Relaxed surfaces of ZnPbO2 (P63mc)

Miller indices refer to the conventional cell with roughly a = 9.8 Å, c = 5.3 Å. A slab's termination, or an adsorbate's site, needn't be the most stable one. Unless it was free, the lattice is the bulk crystal's, which may come from another functional.

A (10-10) slab (24 O, 12 Pb and 12 Zn atoms), relaxed in r2SCAN:
48
Lattice="5.1392 0 0 0 9.8329 0 0 0 29.6266" pbc="T T F"
O 1.953 4.916 7.294
Zn 0.072 4.916 7.673
Pb 2.444 2.82 7.827
Pb 2.444 7.013 7.827
O 4.599 3.219 8.173
O 4.599 6.614 8.173
Pb 5.005 0 9.506
O 2.008 0 10.051
O 1.956 3.225 10.057
Zn 5.072 3.287 10.066
Zn 5.072 6.546 10.066
O 1.956 6.608 10.057
Zn 2.489 1.579 11.048
O 4.519 1.652 11.025
O 4.588 4.916 10.987
O 4.519 8.181 11.025
Zn 2.489 8.254 11.048
Pb 2.439 4.916 11.528
O 2.015 1.659 12.924
O 2.015 8.174 12.924
Pb 5.008 2.123 13.211
Pb 5.008 7.71 13.211
Zn 2.494 0 13.789
O 4.521 0 13.91
O 1.951 0 15.716
Zn 5.063 0 15.837
Pb 2.439 2.123 16.416
Pb 2.439 7.71 16.416
O 4.584 1.659 16.703
O 4.584 8.174 16.703
Pb 5.008 4.916 18.099
Zn 5.059 1.579 18.578
O 1.95 1.652 18.602
O 2.018 4.916 18.639
O 1.95 8.181 18.602
Zn 5.059 8.254 18.578
O 4.578 0 19.576
O 4.525 3.225 19.569
Zn 2.503 3.287 19.561
Zn 2.503 6.546 19.561
O 4.525 6.608 19.569
Pb 2.436 0 20.121
O 2.029 3.219 21.453
O 2.029 6.614 21.453
Pb 5.013 2.82 21.8
Pb 5.013 7.013 21.8
Zn 2.642 4.916 21.954
O 4.523 4.916 22.333

A (10-11) slab (36 O, 18 Pb and 18 Zn atoms), relaxed in r2SCAN with the first 30 atoms held:
72
Lattice="9.8329 0 0 4.9165 9.9462 0 0 0 27.4592" pbc="T T F"
Zn 8.252 9.355 11.341
Zn 11.414 9.355 11.341
O 9.833 8.249 11.449
O 6.585 8.251 11.374
O 13.081 8.251 11.374
O 4.916 2.887 11.61
Pb 2.789 2.54 12.386
Pb 7.044 2.54 12.386
O 4.916 5.777 12.867
Pb 7.044 6.626 12.922
Pb 12.622 6.626 12.922
O 3.248 0.414 13.103
O 6.585 0.414 13.103
O 9.833 0.481 13.136
Zn 6.498 9.816 14.064
Zn 13.168 9.816 14.064
Zn 4.916 4.409 14.326
Pb 9.833 9.332 14.29
O 3.257 3.419 14.364
O 6.575 3.419 14.364
O 6.575 7.967 14.621
O 13.09 7.967 14.621
Pb 9.833 2.49 15.418
Zn 4.916 7.471 15.479
Zn 3.335 2.064 15.741
Zn 6.498 2.064 15.741
O 1.668 0.96 15.774
O 4.916 0.958 15.849
O 8.165 0.96 15.774
O 4.916 5.543 16.01
O 4.916 0.424 7.927
Pb 7.778 9.773 7.994
Pb 11.888 9.773 7.994
O 4.916 3.345 8.723
Pb 2.833 3.796 8.77
Pb 7 3.796 8.77
O 8.167 7.759 8.804
O 11.499 7.759 8.804
O 4.916 8.032 9.058
Zn 6.505 7.181 9.602
Zn 13.161 7.181 9.602
Zn 4.916 1.52 9.69
Pb 9.833 6.745 9.783
O 3.079 0.907 10.069
O 6.754 0.907 10.069
O 3.223 5.296 10.249
O 6.61 5.296 10.249
Pb 4.916 9.709 10.779
Zn 4.916 4.781 11.069
Pb 2.718 5.1 16.563
Pb 7.114 5.1 16.563
Pb 7.233 9.162 17.097
Pb 12.433 9.162 17.097
O 4.916 8.516 17.356
O 3.25 3.073 17.505
O 6.583 3.073 17.505
O 9.833 3.135 17.657
Zn 4.916 6.771 18.297
Zn 1.653 2.448 18.572
Zn 8.18 2.448 18.572
O 3.195 6.124 18.551
O 6.637 6.124 18.551
Pb 4.916 2.044 18.704
Zn 9.833 0.165 18.863
O 1.769 0.539 18.851
O 8.064 0.539 18.851
Pb 9.833 5.03 19.192
Zn 3.263 4.618 19.754
Zn 6.57 4.618 19.754
O 8.236 3.801 19.982
O 11.43 3.801 19.982
O 4.916 3.805 20.065

A (10-12) slab (60 O, 30 Pb and 30 Zn atoms), relaxed in r2SCAN with the first 45 atoms held:
120
Lattice="9.8329 0 0 0 17.7896 0 0 0 26.518" pbc="T T F"
O 1.668 8.049 11.032
O 8.165 8.049 11.032
O 4.916 8.105 11.081
O 1.668 16.07 11.295
O 8.165 16.07 11.295
Pb 0 17.64 11.329
O 4.916 16.05 11.367
Zn 3.335 17.148 11.536
Zn 6.498 17.148 11.536
Zn 3.335 7.284 11.829
Zn 6.498 7.284 11.829
O 3.257 5.354 11.911
O 6.575 5.354 11.911
Pb 0 6.759 11.928
O 0 13.304 12.13
Pb 2.127 14.112 12.393
Pb 7.706 14.112 12.393
Zn 4.916 4.662 12.62
O 4.916 2.662 12.657
O 1.659 10.648 12.997
O 8.174 10.648 12.997
Zn 0 11.617 13.205
Pb 2.789 2.134 13.323
Pb 7.044 2.134 13.323
O 0 17.743 13.541
O 3.248 17.686 13.492
O 6.585 17.686 13.492
O 0 7.897 13.827
O 3.248 7.918 13.755
O 6.585 7.918 13.755
Pb 4.916 9.487 13.789
Zn 1.581 8.996 13.996
Zn 8.252 8.996 13.996
Zn 1.581 16.921 14.289
Zn 8.252 16.921 14.289
O 1.659 14.992 14.371
O 8.174 14.992 14.371
Pb 4.916 16.396 14.388
O 4.916 5.151 14.59
Pb 2.789 5.96 14.853
Pb 7.044 5.96 14.853
O 0 12.299 15.117
Zn 0 14.299 15.08
O 3.257 2.496 15.457
O 6.575 2.496 15.457
O 0 11.677 7.322
O 4.916 1.002 7.597
Pb 2.1 12.014 7.638
Pb 7.733 12.014 7.638
Zn 4.916 2.621 8.274
Pb 2.755 0.36 8.354
Pb 7.078 0.36 8.354
O 1.85 9.59 8.427
O 7.983 9.59 8.427
Zn 0 9.947 8.405
O 3.236 16.098 8.712
O 6.597 16.098 8.712
Pb 4.916 8.008 8.824
O 3.234 6.572 8.924
O 6.599 6.572 8.924
Zn 1.585 7.645 8.971
Zn 8.248 7.645 8.971
O 0 16.424 9.004
O 0 6.636 9.105
Zn 1.515 15.325 9.299
Zn 8.318 15.325 9.299
O 1.671 13.364 9.382
O 8.162 13.364 9.382
Pb 4.916 14.879 9.44
O 4.916 3.766 9.643
Pb 2.693 4.712 9.833
Pb 7.14 4.712 9.833
Zn 0 12.739 10.143
O 0 10.79 10.376
O 3.25 1.024 10.526
O 6.583 1.024 10.526
Zn 4.916 1.931 10.787
Pb 2.183 10.24 10.772
Pb 7.65 10.24 10.772
Pb 2.216 11.705 15.428
Pb 7.617 11.705 15.428
Zn 4.916 3.452 15.487
O 1.707 9.533 15.978
O 8.126 9.533 15.978
Pb 0 1.166 16.137
O 4.916 9.688 16.119
O 1.684 17.477 16.226
O 8.149 17.477 16.226
Zn 3.327 0.733 16.391
Zn 6.506 0.733 16.391
O 4.916 17.45 16.503
Pb 0 8.288 16.845
O 3.263 6.817 16.859
O 6.57 6.817 16.859
Zn 3.338 8.732 16.887
Zn 6.495 8.732 16.887
O 0 14.801 17.092
Pb 2.29 15.19 17.14
Pb 7.543 15.19 17.14
Zn 4.916 6.069 17.261
O 4.916 4.116 17.491
Zn 0 12.871 17.571
Pb 2.735 3.479 17.708
Pb 7.098 3.479 17.708
O 1.761 12.292 17.669
O 8.072 12.292 17.669
Pb 4.916 11.143 18.087
O 3.14 1.466 18.268
O 6.693 1.466 18.268
O 0 0.955 18.441
Zn 1.67 10.54 18.474
Zn 8.163 10.54 18.474
O 0 9.698 18.577
O 3.35 9.727 18.577
O 6.483 9.727 18.577
Zn 1.65 0.14 18.684
Zn 8.183 0.14 18.684
O 2.755 16.463 18.888
O 7.078 16.463 18.888
Pb 4.916 17.553 19.067

A (31-40) slab (60 O, 30 Pb and 30 Zn atoms), relaxed in r2SCAN:
120
Lattice="5.1392 0 0 0 35.4531 0 0 0 29.1814" pbc="T T F"
O 1.942 30.092 7.178
Pb 2.437 27.934 7.267
Zn 0.057 30.02 7.546
O 4.59 28.257 7.686
Pb 2.437 32.054 8.084
O 4.595 31.603 8.345
Pb 5.007 24.668 8.417
O 2.021 24.673 8.944
Pb 2.436 2.383 9.286
O 1.94 4.544 9.344
O 1.949 27.883 9.543
Zn 5.061 27.922 9.551
O 4.593 2.677 9.716
Zn 0.056 4.449 9.715
O 4.512 22.925 9.695
Zn 2.627 23.21 9.937
Zn 2.491 26.102 10.188
O 4.519 26.128 10.164
O 1.952 31.244 10.205
Zn 5.066 31.173 10.191
Pb 5.002 34.539 10.299
Pb 2.439 6.439 10.374
O 4.59 5.966 10.627
O 4.581 29.381 10.741
O 2.003 34.426 10.832
Pb 2.44 29.288 11.293
O 4.515 32.602 11.442
O 1.952 2.171 11.539
Zn 2.483 32.676 11.49
Zn 5.067 2.232 11.554
Pb 5.008 21.957 11.626
O 2.026 22.477 11.552
O 2.01 25.71 12.029
Zn 2.483 0.335 12.109
O 4.515 0.416 12.103
Pb 2.439 12.097 12.1
O 1.937 14.248 12.234
Zn 5.062 5.426 12.446
O 1.949 5.494 12.43
Pb 5.009 26.122 12.408
O 4.592 12.362 12.561
Zn 0.055 14.132 12.615
Zn 2.497 23.971 12.721
O 4.521 23.914 12.78
O 4.583 3.59 12.85
Pb 5.008 8.79 12.937
Pb 2.439 16.109 13.323
O 2.006 32.242 13.317
Pb 2.438 3.451 13.388
O 2.006 8.632 13.475
Pb 5.007 31.716 13.492
O 4.59 15.627 13.564
O 4.518 6.723 13.828
Zn 2.491 6.79 13.811
O 2.008 0.034 13.964
Pb 5.005 0.432 14.345
O 1.95 11.81 14.35
Zn 5.061 11.85 14.392
Zn 2.483 33.693 14.505
O 1.945 23.618 14.586
O 4.515 33.652 14.595
Zn 5.052 23.577 14.676
Zn 2.492 9.967 14.789
O 4.519 10.007 14.831
Pb 2.435 21.386 14.836
O 4.578 21.783 15.217
Zn 5.061 15.027 15.37
O 1.949 15.094 15.353
O 2.021 6.19 15.617
O 4.576 13.185 15.707
Pb 2.437 25.554 15.69
Pb 5.008 18.367 15.793
Pb 5.009 5.709 15.858
O 4.576 25.028 15.865
Pb 2.438 13.027 16.244
O 2.014 18.227 16.331
O 1.951 33.357 16.402
Zn 5.067 33.299 16.46
Zn 2.625 7.685 16.566
O 2.022 9.455 16.62
Zn 2.492 16.391 16.735
O 4.519 16.323 16.751
Pb 2.439 31.148 16.774
O 4.507 7.569 16.947
Pb 5.008 9.72 17.082
O 1.945 21.402 17.079
Zn 5.053 21.482 17.073
O 4.58 31.56 17.152
Zn 2.497 19.586 17.628
O 4.521 19.646 17.642
O 4.595 34.794 17.629
Pb 2.438 35.313 17.556
Zn 5.052 24.594 17.691
O 1.946 24.669 17.74
Pb 5.009 27.983 17.889
O 4.573 22.845 18.35
O 2.012 27.89 18.44
O 2.02 15.851 18.554
Pb 5.008 15.378 18.807
Pb 2.433 22.732 18.882
O 4.521 26.027 18.977
Zn 2.497 26.097 18.991
O 1.95 31.143 19.017
Zn 5.061 31.168 18.993
Zn 0.057 34.06 19.244
Zn 2.625 17.368 19.466
O 2.023 19.141 19.465
O 1.943 34.345 19.487
Zn 2.491 29.348 19.63
O 4.519 29.387 19.639
O 4.51 17.273 19.837
Pb 5.006 19.434 19.896
O 4.59 32.597 20.237
O 2.026 25.667 20.836
Pb 2.437 32.603 20.764
Pb 5.007 25.216 21.098
O 2.02 29.014 21.495
Zn 2.626 27.25 21.635
Pb 5.007 29.337 21.914
O 4.512 27.179 22.003

A (21-30) slab (48 O, 24 Pb and 24 Zn atoms), relaxed in r2SCAN:
96
Lattice="5.1392 0 0 0 26.0155 0 0 0 28.8624" pbc="T T F"
Pb 2.436 18.757 7.066
O 1.943 20.909 7.245
O 4.589 19.028 7.518
Zn 0.058 20.795 7.6
Pb 5.007 15.362 7.817
O 2.021 15.305 8.34
Pb 2.437 22.745 8.388
O 4.595 22.264 8.592
O 4.514 13.484 8.886
Zn 2.629 13.737 9.159
O 1.949 18.426 9.316
Zn 5.06 18.463 9.326
Zn 2.491 16.579 9.741
O 4.52 16.609 9.721
Pb 2.439 2.268 10.229
Zn 5.065 21.605 10.369
O 1.951 21.675 10.391
O 1.943 4.412 10.507
O 4.596 2.514 10.686
Pb 5.008 12.3 10.693
O 2.026 12.825 10.679
O 4.579 19.759 10.691
Zn 0.06 4.277 10.867
Pb 5.004 24.927 10.869
Pb 2.438 19.6 11.229
O 2.006 24.754 11.385
O 2.011 15.982 11.526
Pb 2.441 6.188 11.732
Zn 2.484 22.94 11.841
O 4.516 22.871 11.784
O 4.59 5.686 11.937
Zn 2.497 14.174 12.012
Pb 5.009 16.347 11.95
O 4.522 14.111 12.064
O 1.954 1.829 12.45
Zn 5.069 1.884 12.47
O 4.516 0.02 12.817
Zn 2.485 25.956 12.814
O 2.008 22.3 13.605
O 1.95 5.029 13.678
Zn 5.063 4.956 13.69
Pb 5.008 21.757 13.717
Pb 2.436 11.366 13.817
O 1.946 13.612 13.825
O 4.583 3.091 13.905
Zn 5.053 13.56 13.909
O 4.579 11.716 14.241
Pb 2.438 2.902 14.424
Pb 5.008 8.248 14.439
O 2.009 25.449 14.622
O 2.014 8.058 14.957
Zn 2.483 23.605 14.953
O 4.515 23.553 15.037
Pb 5.005 25.799 15.045
Pb 2.438 15.408 15.145
O 4.52 6.12 15.185
Zn 2.493 6.193 15.172
O 4.577 14.865 15.258
O 1.947 11.13 16.046
Zn 5.054 11.209 16.049
Zn 2.499 9.265 16.392
O 4.523 9.32 16.413
O 1.952 23.054 16.798
O 2.021 5.463 16.926
Pb 2.439 20.818 16.912
Zn 5.067 22.991 16.85
Zn 5.053 14.225 17.022
Pb 5.01 4.962 17.13
O 1.947 14.294 17.079
O 4.58 21.183 17.336
O 4.575 12.411 17.477
Pb 5.008 17.565 17.633
Zn 2.63 6.872 17.996
Pb 2.434 12.238 17.993
O 2.026 8.635 18.176
O 2.009 17.406 18.171
O 4.596 24.34 18.183
Pb 2.438 24.865 18.169
O 4.513 6.737 18.355
O 4.521 15.49 18.471
Zn 2.496 15.56 18.493
Pb 5.008 8.882 18.634
O 1.95 20.556 19.142
Zn 5.061 20.586 19.121
Zn 2.49 18.702 19.537
O 4.519 18.739 19.546
Zn 0.059 23.428 19.703
O 1.944 23.681 19.977
O 2.025 14.901 20.27
Pb 5.006 14.42 20.474
O 4.591 21.86 20.522
Pb 2.437 21.803 21.045
Zn 2.628 16.37 21.263
O 2.02 18.137 21.344
O 4.513 16.256 21.618
Pb 5.006 18.408 21.797

A (11-20) slab (36 O, 18 Pb and 18 Zn atoms), relaxed in r2SCAN:
72
Lattice="5.1392 0 0 0 17.0311 0 0 0 28.5076" pbc="T T F"
Pb 5.008 6.769 7.083
Pb 2.439 10.262 7.083
O 2.022 6.604 7.584
O 4.591 10.427 7.584
O 4.514 4.708 7.73
O 1.944 12.323 7.73
Zn 2.629 4.899 8.052
Zn 0.06 12.132 8.052
Zn 2.493 7.551 9.223
O 4.521 7.584 9.207
O 1.951 9.447 9.207
Zn 5.063 9.48 9.223
Pb 5.009 3.171 9.25
O 2.027 3.686 9.346
O 4.597 13.345 9.346
Pb 2.44 13.86 9.25
O 2.013 6.592 10.843
O 4.583 10.439 10.843
Zn 2.499 4.722 10.935
Zn 5.069 12.309 10.935
O 4.523 4.655 10.971
O 1.954 12.377 10.971
Pb 5.011 6.863 11.332
Pb 2.441 10.169 11.332
Pb 2.435 1.591 12.122
Pb 5.004 15.44 12.122
O 4.582 1.86 12.588
O 1.949 3.794 12.591
O 4.518 13.238 12.591
O 2.013 15.172 12.588
Zn 5.057 3.733 12.658
Zn 2.487 13.299 12.658
O 1.95 0.914 14.254
Zn 5.062 1.011 14.254
O 4.579 4.719 14.254
Pb 2.441 5.278 14.254
Pb 5.011 11.753 14.254
O 2.009 12.313 14.254
Zn 2.492 16.02 14.254
O 4.519 16.117 14.254
Zn 5.057 3.733 15.849
Zn 2.487 13.299 15.849
O 4.582 1.86 15.919
O 1.949 3.794 15.917
O 4.518 13.238 15.917
O 2.013 15.172 15.919
Pb 2.435 1.591 16.386
Pb 5.004 15.44 16.386
Pb 5.011 6.863 17.175
Pb 2.441 10.169 17.175
O 4.523 4.655 17.537
O 1.954 12.377 17.537
Zn 2.499 4.722 17.572
Zn 5.069 12.309 17.572
O 2.013 6.592 17.665
O 4.583 10.439 17.665
O 2.027 3.686 19.161
O 4.597 13.345 19.161
Pb 5.009 3.171 19.257
Zn 2.493 7.551 19.285
O 4.521 7.584 19.301
O 1.951 9.447 19.301
Zn 5.063 9.48 19.285
Pb 2.44 13.86 19.257
Zn 2.629 4.899 20.455
Zn 0.06 12.132 20.455
O 4.514 4.708 20.778
O 1.944 12.323 20.778
O 2.022 6.604 20.924
O 4.591 10.427 20.924
Pb 5.008 6.769 21.424
Pb 2.439 10.262 21.424
